Relaxed structures from a DFT study of HfCp(NMe2)3 adsorbed on diamond(100)-(2×1), with one H on each dimer atom

They can include metastable forms and reference structures, such as a clean host or a free molecule. Learned potentials proposed many of the starting structures, and made any amorphous part.

A slab (C139H55HfN3), relaxed in r2SCAN+rVV10 with the first 64 atoms held:
198
Lattice="10.0616 0 0 0 10.0616 0 0 0 32" pbc="T T F"
H 0 0.053 5.001
H 2.515 0.054 5
H 5.031 0.055 5
H 7.546 0.054 5
H 0 2.539 5.028
H 2.516 2.54 5.028
H 5.031 2.541 5.029
H 7.546 2.54 5.028
H 0 5.085 5
H 2.516 5.085 5
H 5.031 5.085 5.001
H 7.546 5.085 5
H 0 7.57 5.028
H 2.517 7.57 5.029
H 5.031 7.57 5.028
H 7.545 7.57 5.029
C 0 0.473 6.012
C 2.515 0.473 6.011
C 5.031 0.474 6.012
C 7.546 0.473 6.011
C 0 2.096 6.029
C 2.515 2.097 6.029
C 5.031 2.097 6.03
C 7.546 2.097 6.029
C 0 5.504 6.012
C 2.515 5.504 6.012
C 5.031 5.504 6.012
C 7.546 5.504 6.012
C 0 7.127 6.03
C 2.516 7.127 6.03
C 5.031 7.127 6.029
C 7.546 7.127 6.03
C 1.258 0.11 6.818
C 3.773 0.11 6.818
C 6.288 0.11 6.818
C 8.804 0.11 6.818
C 1.258 2.446 6.843
C 3.773 2.446 6.844
C 6.289 2.446 6.844
C 8.804 2.446 6.843
C 1.258 5.141 6.818
C 3.773 5.141 6.819
C 6.288 5.141 6.819
C 8.804 5.141 6.818
C 1.258 7.477 6.843
C 3.774 7.477 6.843
C 6.288 7.477 6.843
C 8.804 7.477 6.843
C 1.258 3.808 7.638
C 3.773 3.808 7.638
C 6.289 3.808 7.638
C 8.804 3.808 7.638
C 1.258 8.839 7.638
C 3.773 8.839 7.638
C 6.288 8.839 7.638
C 8.804 8.839 7.638
C 1.258 1.258 7.823
C 3.773 1.258 7.823
C 6.288 1.258 7.823
C 8.804 1.258 7.823
C 1.258 6.289 7.823
C 3.773 6.289 7.824
C 6.288 6.289 7.824
C 8.804 6.289 7.823
C 0 3.808 8.563
C 2.515 3.809 8.563
C 5.031 3.809 8.563
C 7.546 3.809 8.563
C 0 8.839 8.563
C 2.515 8.839 8.563
C 5.03 8.84 8.563
C 7.546 8.839 8.563
C 0 1.261 8.675
C 2.515 1.261 8.675
C 5.031 1.261 8.675
C 7.546 1.261 8.674
C 0 6.292 8.675
C 2.515 6.292 8.675
C 5.03 6.292 8.675
C 7.546 6.292 8.675
C 0 2.556 9.457
C 2.515 2.556 9.457
C 5.031 2.556 9.456
C 7.546 2.556 9.456
C 0 7.587 9.456
C 2.515 7.587 9.457
C 5.03 7.587 9.457
C 7.546 7.586 9.456
C 0 0.009 9.569
C 2.515 0.008 9.569
C 5.031 0.008 9.568
C 7.546 0.008 9.568
C 0 5.039 9.569
C 2.515 5.039 9.569
C 5.031 5.039 9.569
C 7.546 5.039 9.569
C 1.257 2.558 10.309
C 3.772 2.558 10.307
C 6.289 2.558 10.307
C 8.803 2.558 10.308
C 1.258 7.589 10.308
C 3.773 7.589 10.309
C 6.288 7.589 10.308
C 8.803 7.589 10.307
C 1.257 0.009 10.494
C 3.773 0.009 10.493
C 6.289 0.009 10.493
C 8.803 0.009 10.493
C 1.257 5.04 10.495
C 3.773 5.04 10.495
C 6.288 5.04 10.495
C 8.804 5.039 10.495
C 1.257 1.371 11.29
C 3.773 1.371 11.287
C 6.289 1.371 11.287
C 8.803 1.371 11.289
C 1.257 3.706 11.314
C 3.773 3.706 11.313
C 6.289 3.706 11.313
C 8.803 3.706 11.314
C 1.258 6.402 11.289
C 3.773 6.402 11.29
C 6.288 6.403 11.289
C 8.803 6.402 11.289
C 1.257 8.738 11.313
C 3.773 8.738 11.313
C 6.288 8.738 11.312
C 8.803 8.738 11.311
C 2.516 1.721 12.102
C 5.031 1.72 12.097
C 7.546 1.72 12.104
C 10.06 1.72 12.103
C -0.001 3.343 12.12
C 2.515 3.344 12.12
C 5.03 3.343 12.118
C 7.546 3.343 12.121
C -0.001 6.753 12.102
C 2.515 6.753 12.103
C 5.031 6.753 12.103
C 7.545 6.752 12.102
C 2.515 8.376 12.121
C 5.031 8.377 12.12
C 7.546 8.377 12.119
C 10.059 8.376 12.118
H 2.519 1.282 13.105
H 5.037 1.27 13.093
H 7.545 1.275 13.106
H 10.051 1.278 13.105
H 2.516 3.762 13.132
H 5.029 3.765 13.129
H 7.546 3.763 13.133
H 10.06 3.763 13.132
H 0.003 6.304 13.102
H 2.515 6.311 13.106
H 5.03 6.307 13.104
H 7.543 6.305 13.102
H 2.517 8.796 13.132
H 5.032 8.803 13.129
H 7.546 8.807 13.127
H 10.054 8.803 13.124
H 1.15 0.141 14.665
H 5.856 2.391 14.783
H 8.854 7.406 14.792
H 4.317 0.56 14.861
H 6.196 7.618 14.925
H 0.094 2.287 15.307
H 0.57 8.695 15.38
C 0.761 9.747 15.588
C 6.278 2.067 15.744
H 7.325 2.378 15.75
C 8.273 7.462 15.7
C 4.761 0.24 15.816
C 6.867 7.569 15.77
N 6.15 0.629 15.927
H 4.643 9.22 15.889
N 9.636 0.367 16.062
C 9.957 1.774 16.26
H 1.575 9.804 16.33
H 5.759 2.628 16.538
H 4.148 0.7 16.61
Hf 7.797 9.75 16.715
H 9.15 2.299 16.774
H 0.799 1.884 16.88
C 8.78 7.463 17.024
C 6.502 7.642 17.136
H 9.821 7.407 17.307
H 5.499 7.745 17.524
C 7.684 7.571 17.912
N 7.784 0.652 18.517
H 5.746 1.144 18.542
H 9.822 0.284 18.861
H 7.739 7.606 18.989
C 6.604 1.114 19.216
C 8.932 0.622 19.398
H 6.753 2.125 19.623
H 9.148 1.621 19.807
H 6.345 0.463 20.067
H 8.779 10.012 20.259

A slab (C139H55HfN3), relaxed in r2SCAN+rVV10 with the first 64 atoms held:
198
Lattice="10.0616 0 0 0 10.0616 0 0 0 32" pbc="T T F"
H 0 0.053 5.001
H 2.515 0.054 5
H 5.031 0.055 5
H 7.546 0.054 5
H 0 2.539 5.028
H 2.516 2.54 5.028
H 5.031 2.541 5.029
H 7.546 2.54 5.028
H 0 5.085 5
H 2.516 5.085 5
H 5.031 5.085 5.001
H 7.546 5.085 5
H 0 7.57 5.028
H 2.517 7.57 5.029
H 5.031 7.57 5.028
H 7.545 7.57 5.029
C 0 0.473 6.012
C 2.515 0.473 6.011
C 5.031 0.474 6.012
C 7.546 0.473 6.011
C 0 2.096 6.029
C 2.515 2.097 6.029
C 5.031 2.097 6.03
C 7.546 2.097 6.029
C 0 5.504 6.012
C 2.515 5.504 6.012
C 5.031 5.504 6.012
C 7.546 5.504 6.012
C 0 7.127 6.03
C 2.516 7.127 6.03
C 5.031 7.127 6.029
C 7.546 7.127 6.03
C 1.258 0.11 6.818
C 3.773 0.11 6.818
C 6.288 0.11 6.818
C 8.804 0.11 6.818
C 1.258 2.446 6.843
C 3.773 2.446 6.844
C 6.289 2.446 6.844
C 8.804 2.446 6.843
C 1.258 5.141 6.818
C 3.773 5.141 6.819
C 6.288 5.141 6.819
C 8.804 5.141 6.818
C 1.258 7.477 6.843
C 3.774 7.477 6.843
C 6.288 7.477 6.843
C 8.804 7.477 6.843
C 1.258 3.808 7.638
C 3.773 3.808 7.638
C 6.289 3.808 7.638
C 8.804 3.808 7.638
C 1.258 8.839 7.638
C 3.773 8.839 7.638
C 6.288 8.839 7.638
C 8.804 8.839 7.638
C 1.258 1.258 7.823
C 3.773 1.258 7.823
C 6.288 1.258 7.823
C 8.804 1.258 7.823
C 1.258 6.289 7.823
C 3.773 6.289 7.824
C 6.288 6.289 7.824
C 8.804 6.289 7.823
C 0 3.808 8.563
C 2.516 3.808 8.563
C 5.031 3.808 8.563
C 7.546 3.809 8.563
C 0 8.839 8.563
C 2.515 8.839 8.563
C 5.031 8.84 8.563
C 7.546 8.839 8.563
C 0 1.261 8.675
C 2.515 1.261 8.675
C 5.03 1.261 8.675
C 7.546 1.261 8.675
C 0 6.292 8.675
C 2.515 6.292 8.675
C 5.031 6.292 8.675
C 7.546 6.292 8.675
C 0 2.556 9.456
C 2.516 2.556 9.457
C 5.03 2.556 9.457
C 7.546 2.556 9.457
C 0 7.587 9.456
C 2.515 7.587 9.456
C 5.031 7.587 9.457
C 7.546 7.586 9.457
C 0 0.008 9.569
C 2.515 0.008 9.569
C 5.03 0.008 9.569
C 7.546 0.008 9.569
C 0 5.039 9.568
C 2.515 5.039 9.568
C 5.031 5.039 9.568
C 7.546 5.039 9.569
C 1.258 2.558 10.307
C 3.773 2.558 10.309
C 6.288 2.558 10.308
C 8.804 2.559 10.308
C 1.257 7.589 10.307
C 3.774 7.589 10.307
C 6.289 7.589 10.309
C 8.804 7.589 10.309
C 1.258 0.009 10.495
C 3.773 0.009 10.495
C 6.288 0.009 10.494
C 8.804 0.009 10.494
C 1.258 5.039 10.492
C 3.774 5.039 10.493
C 6.288 5.039 10.494
C 8.804 5.039 10.494
C 1.258 1.372 11.289
C 3.773 1.371 11.29
C 6.288 1.371 11.289
C 8.804 1.372 11.289
C 1.258 3.707 11.312
C 3.773 3.707 11.314
C 6.288 3.707 11.312
C 8.804 3.707 11.313
C 1.258 6.401 11.286
C 3.774 6.401 11.286
C 6.288 6.401 11.289
C 8.804 6.401 11.289
C 1.258 8.737 11.315
C 3.773 8.737 11.313
C 6.288 8.738 11.314
C 8.804 8.737 11.314
C 0 1.723 12.101
C 2.515 1.724 12.104
C 5.03 1.722 12.103
C 7.546 1.722 12.101
C 0.001 3.345 12.119
C 2.514 3.345 12.121
C 5.031 3.345 12.12
C 7.545 3.345 12.119
C 0.001 6.75 12.102
C 2.516 6.748 12.096
C 5.031 6.751 12.102
C 7.546 6.751 12.102
C 0 8.373 12.121
C 2.516 8.37 12.119
C 5.03 8.374 12.12
C 7.546 8.375 12.12
H 0.004 1.283 13.102
H 2.514 1.29 13.109
H 5.031 1.281 13.106
H 7.54 1.274 13.101
H 0.011 3.766 13.13
H 2.506 3.761 13.133
H 5.032 3.763 13.132
H 7.539 3.767 13.129
H 0.006 6.306 13.104
H 2.515 6.298 13.092
H 5.031 6.31 13.104
H 7.544 6.31 13.105
H 2.521 8.785 13.133
H 5.029 8.793 13.132
H 7.547 8.793 13.132
H 10.06 8.79 13.133
H 1.395 0.004 14.589
H 3.582 5.266 14.744
H 8.658 2.371 14.75
H 8.879 5.022 15.014
H 1.773 6.826 14.954
H 9.938 0.546 15.308
H 3.53 1.009 15.327
C 0.925 0.346 15.523
C 8.706 2.908 15.685
H 3.611 3.784 15.695
C 3.308 4.834 15.718
C 8.817 4.309 15.824
C 1.508 6.37 15.918
N 1.885 4.974 15.98
N 1.598 1.507 16.063
H 0.435 6.502 16.062
H 0.973 9.557 16.224
C 3 1.176 16.278
H 3.916 5.343 16.482
H 2.025 6.96 16.694
H 3.517 1.967 16.825
Hf 0.922 3.332 16.75
H 3.097 0.252 16.869
C 8.685 2.34 16.983
H 8.621 1.287 17.216
C 8.874 4.609 17.206
H 8.977 5.591 17.644
C 8.787 3.391 17.923
N 1.863 3.309 18.564
H 2.457 5.317 18.602
H 1.393 1.288 18.889
H 8.808 3.284 18.997
C 2.382 4.458 19.271
C 1.775 2.155 19.434
H 3.384 4.257 19.68
H 2.762 1.886 19.841
H 1.744 4.745 20.123
H 1.11 2.334 20.295

A slab (C139H55HfN3), relaxed in r2SCAN+rVV10 with the first 64 atoms held:
198
Lattice="10.0616 0 0 0 10.0616 0 0 0 32" pbc="T T F"
H 0 0.053 5.001
H 2.515 0.054 5
H 5.031 0.055 5
H 7.546 0.054 5
H 0 2.539 5.028
H 2.516 2.54 5.028
H 5.031 2.541 5.029
H 7.546 2.54 5.028
H 0 5.085 5
H 2.516 5.085 5
H 5.031 5.085 5.001
H 7.546 5.085 5
H 0 7.57 5.028
H 2.517 7.57 5.029
H 5.031 7.57 5.028
H 7.545 7.57 5.029
C 0 0.473 6.012
C 2.515 0.473 6.011
C 5.031 0.474 6.012
C 7.546 0.473 6.011
C 0 2.096 6.029
C 2.515 2.097 6.029
C 5.031 2.097 6.03
C 7.546 2.097 6.029
C 0 5.504 6.012
C 2.515 5.504 6.012
C 5.031 5.504 6.012
C 7.546 5.504 6.012
C 0 7.127 6.03
C 2.516 7.127 6.03
C 5.031 7.127 6.029
C 7.546 7.127 6.03
C 1.258 0.11 6.818
C 3.773 0.11 6.818
C 6.288 0.11 6.818
C 8.804 0.11 6.818
C 1.258 2.446 6.843
C 3.773 2.446 6.844
C 6.289 2.446 6.844
C 8.804 2.446 6.843
C 1.258 5.141 6.818
C 3.773 5.141 6.819
C 6.288 5.141 6.819
C 8.804 5.141 6.818
C 1.258 7.477 6.843
C 3.774 7.477 6.843
C 6.288 7.477 6.843
C 8.804 7.477 6.843
C 1.258 3.808 7.638
C 3.773 3.808 7.638
C 6.289 3.808 7.638
C 8.804 3.808 7.638
C 1.258 8.839 7.638
C 3.773 8.839 7.638
C 6.288 8.839 7.638
C 8.804 8.839 7.638
C 1.258 1.258 7.823
C 3.773 1.258 7.823
C 6.288 1.258 7.823
C 8.804 1.258 7.823
C 1.258 6.289 7.823
C 3.773 6.289 7.824
C 6.288 6.289 7.824
C 8.804 6.289 7.823
C 0 3.809 8.563
C 2.516 3.809 8.563
C 5.031 3.809 8.563
C 7.546 3.809 8.563
C 0 8.839 8.563
C 2.515 8.839 8.563
C 5.031 8.839 8.563
C 7.546 8.839 8.563
C 0 1.261 8.675
C 2.515 1.261 8.675
C 5.031 1.261 8.675
C 7.546 1.261 8.675
C 0 6.292 8.675
C 2.515 6.292 8.675
C 5.031 6.292 8.675
C 7.546 6.292 8.675
C 0 2.556 9.457
C 2.516 2.556 9.457
C 5.031 2.556 9.457
C 7.546 2.556 9.457
C 0 7.587 9.456
C 2.516 7.587 9.456
C 5.031 7.587 9.457
C 7.546 7.587 9.457
C 0 0.009 9.569
C 2.515 0.009 9.569
C 5.031 0.009 9.569
C 7.546 0.009 9.569
C 0 5.039 9.568
C 2.516 5.039 9.569
C 5.031 5.039 9.569
C 7.546 5.04 9.569
C 1.258 2.558 10.308
C 3.773 2.559 10.308
C 6.288 2.558 10.309
C 8.804 2.558 10.308
C 1.258 7.589 10.307
C 3.773 7.589 10.308
C 6.288 7.589 10.308
C 8.804 7.589 10.309
C 1.258 0.009 10.494
C 3.773 0.009 10.494
C 6.288 0.009 10.494
C 8.804 0.009 10.495
C 1.258 5.04 10.493
C 3.773 5.04 10.495
C 6.288 5.04 10.494
C 8.804 5.04 10.494
C 1.258 1.372 11.29
C 3.773 1.372 11.289
C 6.288 1.371 11.29
C 8.804 1.372 11.29
C 1.258 3.708 11.311
C 3.773 3.707 11.313
C 6.288 3.707 11.313
C 8.804 3.708 11.312
C 1.258 6.402 11.288
C 3.773 6.402 11.29
C 6.288 6.402 11.289
C 8.804 6.402 11.29
C 1.258 8.737 11.311
C 3.773 8.738 11.312
C 6.288 8.738 11.313
C 8.805 8.738 11.314
C 0 1.723 12.104
C 2.516 1.722 12.103
C 5.031 1.722 12.104
C 7.546 1.722 12.103
C 0 3.347 12.117
C 2.516 3.347 12.12
C 5.031 3.345 12.12
C 7.546 3.344 12.119
C 0.002 6.752 12.103
C 2.515 6.752 12.103
C 5.031 6.752 12.104
C 7.545 6.753 12.103
C 0.001 8.375 12.12
C 2.515 8.374 12.116
C 5.031 8.376 12.119
C 7.546 8.375 12.12
H -0.001 1.283 13.107
H 2.519 1.278 13.104
H 5.029 1.281 13.106
H 7.547 1.281 13.106
H 0.007 3.772 13.125
H 2.515 3.774 13.129
H 5.03 3.766 13.131
H 7.541 3.763 13.131
H 0.013 6.312 13.106
H 2.508 6.315 13.108
H 5.032 6.312 13.107
H 7.539 6.314 13.106
H 0.007 8.796 13.131
H 2.514 8.796 13.123
H 5.033 8.798 13.129
H 7.543 8.796 13.131
H 1.444 2.545 14.743
H 8.729 4.96 14.715
H 3.619 7.822 14.784
H 8.946 7.616 14.929
H 1.83 9.414 14.965
H 9.962 3.141 15.358
H 3.549 3.577 15.501
C 0.935 2.94 15.633
C 8.738 5.52 15.639
H 3.623 6.357 15.761
C 8.846 6.923 15.751
C 3.337 7.412 15.764
C 1.555 8.975 15.936
N 1.915 7.576 16.019
N 1.597 4.122 16.145
H 0.483 9.121 16.074
H 0.937 2.13 16.382
C 2.988 3.79 16.425
H 3.95 7.923 16.523
H 2.076 9.57 16.705
Hf 0.912 5.959 16.785
C 8.661 4.978 16.947
H 3.494 4.598 16.956
H 3.056 2.891 17.058
C 8.847 7.251 17.128
H 8.585 3.93 17.198
H 8.93 8.242 17.549
C 8.727 6.048 17.867
N 1.79 5.952 18.63
H 2.504 7.922 18.653
H 8.704 5.964 18.943
H 1.197 3.965 18.972
C 2.371 7.076 19.33
C 1.624 4.816 19.512
H 3.356 6.817 19.75
H 2.589 4.491 19.931
H 1.744 7.41 20.172
H 0.963 5.043 20.364

A slab (C139H55HfN3), relaxed in r2SCAN+rVV10 with the first 64 atoms held:
198
Lattice="10.0616 0 0 0 10.0616 0 0 0 32" pbc="T T F"
H 0 0.053 5.001
H 2.515 0.054 5
H 5.031 0.055 5
H 7.546 0.054 5
H 0 2.539 5.028
H 2.516 2.54 5.028
H 5.031 2.541 5.029
H 7.546 2.54 5.028
H 0 5.085 5
H 2.516 5.085 5
H 5.031 5.085 5.001
H 7.546 5.085 5
H 0 7.57 5.028
H 2.517 7.57 5.029
H 5.031 7.57 5.028
H 7.545 7.57 5.029
C 0 0.473 6.012
C 2.515 0.473 6.011
C 5.031 0.474 6.012
C 7.546 0.473 6.011
C 0 2.096 6.029
C 2.515 2.097 6.029
C 5.031 2.097 6.03
C 7.546 2.097 6.029
C 0 5.504 6.012
C 2.515 5.504 6.012
C 5.031 5.504 6.012
C 7.546 5.504 6.012
C 0 7.127 6.03
C 2.516 7.127 6.03
C 5.031 7.127 6.029
C 7.546 7.127 6.03
C 1.258 0.11 6.818
C 3.773 0.11 6.818
C 6.288 0.11 6.818
C 8.804 0.11 6.818
C 1.258 2.446 6.843
C 3.773 2.446 6.844
C 6.289 2.446 6.844
C 8.804 2.446 6.843
C 1.258 5.141 6.818
C 3.773 5.141 6.819
C 6.288 5.141 6.819
C 8.804 5.141 6.818
C 1.258 7.477 6.843
C 3.774 7.477 6.843
C 6.288 7.477 6.843
C 8.804 7.477 6.843
C 1.258 3.808 7.638
C 3.773 3.808 7.638
C 6.289 3.808 7.638
C 8.804 3.808 7.638
C 1.258 8.839 7.638
C 3.773 8.839 7.638
C 6.288 8.839 7.638
C 8.804 8.839 7.638
C 1.258 1.258 7.823
C 3.773 1.258 7.823
C 6.288 1.258 7.823
C 8.804 1.258 7.823
C 1.258 6.289 7.823
C 3.773 6.289 7.824
C 6.288 6.289 7.824
C 8.804 6.289 7.823
C 0 3.808 8.563
C 2.516 3.809 8.563
C 5.031 3.808 8.563
C 7.546 3.809 8.563
C 0 8.839 8.563
C 2.516 8.839 8.563
C 5.03 8.839 8.563
C 7.546 8.839 8.563
C 0 1.261 8.675
C 2.516 1.261 8.675
C 5.03 1.261 8.675
C 7.546 1.261 8.675
C 0 6.292 8.675
C 2.515 6.292 8.675
C 5.031 6.292 8.676
C 7.546 6.292 8.675
C 0 2.556 9.457
C 2.516 2.556 9.457
C 5.031 2.556 9.457
C 7.546 2.556 9.457
C 0 7.587 9.456
C 2.516 7.587 9.457
C 5.031 7.587 9.457
C 7.546 7.587 9.457
C 0 0.008 9.568
C 2.516 0.008 9.569
C 5.031 0.008 9.569
C 7.546 0.008 9.568
C 0 5.039 9.569
C 2.515 5.039 9.569
C 5.031 5.039 9.569
C 7.546 5.039 9.569
C 1.258 2.558 10.307
C 3.773 2.558 10.309
C 6.288 2.558 10.308
C 8.804 2.558 10.309
C 1.257 7.589 10.307
C 3.773 7.589 10.309
C 6.289 7.589 10.308
C 8.804 7.589 10.308
C 1.258 0.009 10.493
C 3.773 0.009 10.495
C 6.288 0.009 10.494
C 8.804 0.009 10.493
C 1.258 5.039 10.494
C 3.773 5.039 10.495
C 6.289 5.039 10.495
C 8.804 5.039 10.495
C 1.258 1.371 11.287
C 3.773 1.371 11.29
C 6.288 1.371 11.288
C 8.804 1.37 11.289
C 1.258 3.706 11.314
C 3.773 3.707 11.314
C 6.289 3.706 11.314
C 8.804 3.706 11.315
C 1.257 6.402 11.288
C 3.773 6.401 11.29
C 6.289 6.402 11.289
C 8.804 6.402 11.288
C 1.258 8.738 11.311
C 3.774 8.738 11.315
C 6.288 8.737 11.312
C 8.804 8.739 11.313
C 0.002 1.719 12.1
C 2.515 1.721 12.102
C 5.032 1.72 12.103
C 7.545 1.718 12.102
C 0 3.342 12.121
C 2.515 3.344 12.12
C 5.031 3.343 12.121
C 7.546 3.342 12.121
C 0 6.752 12.103
C 2.514 6.752 12.102
C 5.032 6.752 12.102
C 7.547 6.753 12.101
C 0.001 8.376 12.118
C 2.514 8.374 12.118
C 5.032 8.375 12.123
C 7.545 8.376 12.12
H 0.008 1.274 13.098
H 2.512 1.281 13.105
H 5.037 1.279 13.105
H 7.536 1.272 13.102
H 0 3.76 13.133
H 2.515 3.762 13.132
H 5.031 3.762 13.133
H 7.547 3.761 13.134
H 0.001 6.309 13.105
H 2.511 6.309 13.103
H 5.032 6.309 13.104
H 7.552 6.306 13.1
H 0.006 8.803 13.127
H 2.506 8.794 13.129
H 5.043 8.79 13.136
H 7.537 8.802 13.13
H 3.735 9.947 14.644
H 3.67 7.511 14.746
H 8.821 7.809 14.83
H 8.806 1.606 14.86
H 6.646 6.29 15.159
H 9.294 10.014 15.248
C 8.881 0.868 15.671
H 6.768 2.521 15.745
C 4.069 9.957 15.692
H 4.682 0.789 15.826
C 8.4 7.507 15.778
C 3.977 7.588 15.798
C 7.257 6.697 15.951
N 4.805 8.751 16.029
H 4.498 6.669 16.067
H 3.168 0.007 16.318
N 7.59 0.64 16.287
H 9.61 1.273 16.393
H 3.052 7.633 16.396
C 7.008 1.928 16.642
Hf 6.637 8.986 16.907
C 8.889 7.854 17.062
H 6.095 1.801 17.227
H 7.708 2.526 17.245
C 7.032 6.546 17.339
H 9.747 8.478 17.266
H 6.223 5.997 17.799
C 8.046 7.258 18.027
H 3.989 8.989 18.619
N 5.977 9.634 18.728
H 8.145 7.342 19.099
H 7.89 0.307 19.198
C 4.692 9.396 19.347
C 6.92 0.13 19.674
H 4.265 0.265 19.752
H 6.569 1.095 20.07
H 4.763 8.687 20.187
H 7.085 9.529 20.538
